Relaxed surfaces of AgMg2GaTe4 (I-4)

Miller indices refer to the conventional cell with roughly a = 6.4 Å, c = 12.7 Å. A slab's termination, or an adsorbate's site, needn't be the most stable one. Unless it was free, the lattice is the bulk crystal's, which may come from another functional.

A (102) slab (5 Ag, 5 Ga, 10 Mg and 20 Te atoms), relaxed in r2SCAN with the first 8 atoms held:
40
Lattice="6.3576 0 0 0 18.0247 0 0 0 23.5856" pbc="T T F"
Te 4.692 6.819 11.706
Mg 0 0.043 11.791
Mg 0 4.549 11.791
Ag 0 9.055 11.791
Te 4.841 11.396 11.771
Ga 0 13.561 11.791
Te 4.845 15.729 11.809
Te 4.695 2.275 11.879
Te 4.84 2.161 6.905
Te 4.619 11.276 6.984
Te 4.603 15.997 7.14
Te 4.5 6.747 7.31
Ga 5.864 0.04 7.901
Mg 5.913 4.468 7.893
Mg 5.895 9.098 7.894
Ag 5.722 13.604 7.86
Ag 3.491 2.317 9.332
Mg 3.312 11.384 9.364
Te 1.555 0.161 9.477
Ga 3.127 6.798 9.548
Mg 3.137 15.789 9.514
Te 1.716 4.552 9.564
Te 1.724 9.016 9.593
Te 1.499 13.528 9.616
Te 1.584 13.721 13.921
Te 1.697 0.046 14.015
Te 1.645 4.473 14.042
Mg 3.138 11.412 14.014
Ga 3.131 2.278 14.084
Mg 3.263 6.711 14.14
Te 1.621 9.033 14.062
Ag 3.571 15.885 14.329
Ga 5.927 9.098 15.591
Mg 5.844 0.006 15.748
Ag 5.808 4.569 15.677
Mg 5.907 13.695 15.741
Te 4.421 2.303 16.32
Te 4.718 11.24 16.355
Te 4.794 6.998 16.452
Te 4.71 15.813 16.835

A (110) slab (6 Ag, 6 Ga, 12 Mg and 24 Te atoms), relaxed in r2SCAN with the first 24 atoms held:
48
Lattice="8.9911 0 0 0 12.7754 0 0 0 27.8866" pbc="T T F"
Te 6.746 1.645 11.59
Te 2.25 8.032 11.59
Mg 0 0 11.696
Ag 4.496 0 11.696
Ag 0 6.388 11.696
Mg 4.496 6.388 11.696
Te 2.245 1.645 11.801
Te 6.741 8.032 11.801
Ga 2.248 3.194 13.943
Mg 6.743 3.194 13.943
Te 0.106 4.743 13.946
Te 4.39 4.743 13.941
Mg 2.248 9.582 13.943
Ga 6.743 9.582 13.943
Te 4.601 11.131 13.946
Te 8.885 11.131 13.941
Te 2.25 1.645 16.085
Te 6.746 8.032 16.085
Ag 0 0 16.191
Mg 4.496 0 16.191
Mg 0 6.388 16.191
Ag 4.496 6.388 16.191
Te 6.741 1.645 16.297
Te 2.245 8.032 16.297
Te 6.344 1.916 7.128
Te 2.352 8.272 7.195
Ag 7.937 0.081 8.056
Mg 0.983 6.988 9.013
Te 4.358 11.526 9.188
Te 4.545 4.97 9.314
Ga 2.586 9.671 9.293
Ga 6.383 3.055 9.354
Te 8.752 4.644 9.403
Te 0.136 11.031 9.551
Mg 2.237 3.644 9.934
Mg 6.546 10.2 10.057
Mg 2.445 3.812 17.829
Mg 6.754 10.032 17.953
Te 8.856 4.643 18.336
Ga 2.608 9.442 18.533
Te 0.239 11.031 18.483
Ga 6.405 3.284 18.593
Te 4.446 11.358 18.572
Te 4.633 5.138 18.698
Mg 8.008 0.6 18.873
Ag 1.054 6.469 19.831
Te 6.639 1.884 20.692
Te 2.647 8.304 20.758

A (101) slab (3 Ag, 3 Ga, 6 Mg and 12 Te atoms), relaxed in r2SCAN with the first 12 atoms held:
24
Lattice="6.3576 0 0 -3.1788 7.135 0 0 0 30.7165" pbc="T T F"
Ga 0 1.443 11.469
Te 1.662 6.517 12.133
Ag 3.179 4.302 12.892
Te 1.513 2.154 13.517
Mg 3.179 0.027 14.315
Te -1.662 5.033 15.116
Mg 0 2.886 15.738
Te 4.845 0.673 16.493
Ga 3.179 5.746 17.161
Te 1.662 3.685 17.825
Ag 3.179 1.47 18.584
Te -1.666 6.457 19.209
Te 1.23 4.853 7.482
Ag 3.023 6.619 8.118
Mg 2.805 3.306 9.038
Te 1.647 0.82 9.468
Mg 0.173 5.738 9.903
Te -1.433 3.583 10.773
Mg 0.05 4.414 20.07
Te 4.9 2.134 20.679
Mg 3.203 7.012 21.586
Ga 2.788 2.554 22.137
Te 1.594 4.83 22.35
Te 2.021 0.517 23.352

A (001) slab (2 Ag, 2 Ga, 4 Mg and 8 Te atoms), relaxed in r2SCAN with the first 6 atoms held:
16
Lattice="6.3576 0 0 0 6.3576 0 0 0 27.1754" pbc="T T F"
Te 4.695 1.513 11.943
Te 1.662 4.845 11.943
Mg 0 0 13.588
Ag 3.179 3.179 13.588
Te 1.513 1.662 15.232
Te 4.845 4.695 15.232
Ag 0 0 8.57
Te 1.929 1.733 8.787
Te 4.428 4.625 8.787
Ga 3.179 0 10.296
Mg 0 3.179 10.271
Mg 3.179 0 16.865
Ga 0 3.179 16.88
Mg 3.179 3.179 16.989
Te 4.883 1.636 18.411
Te 1.475 4.722 18.411
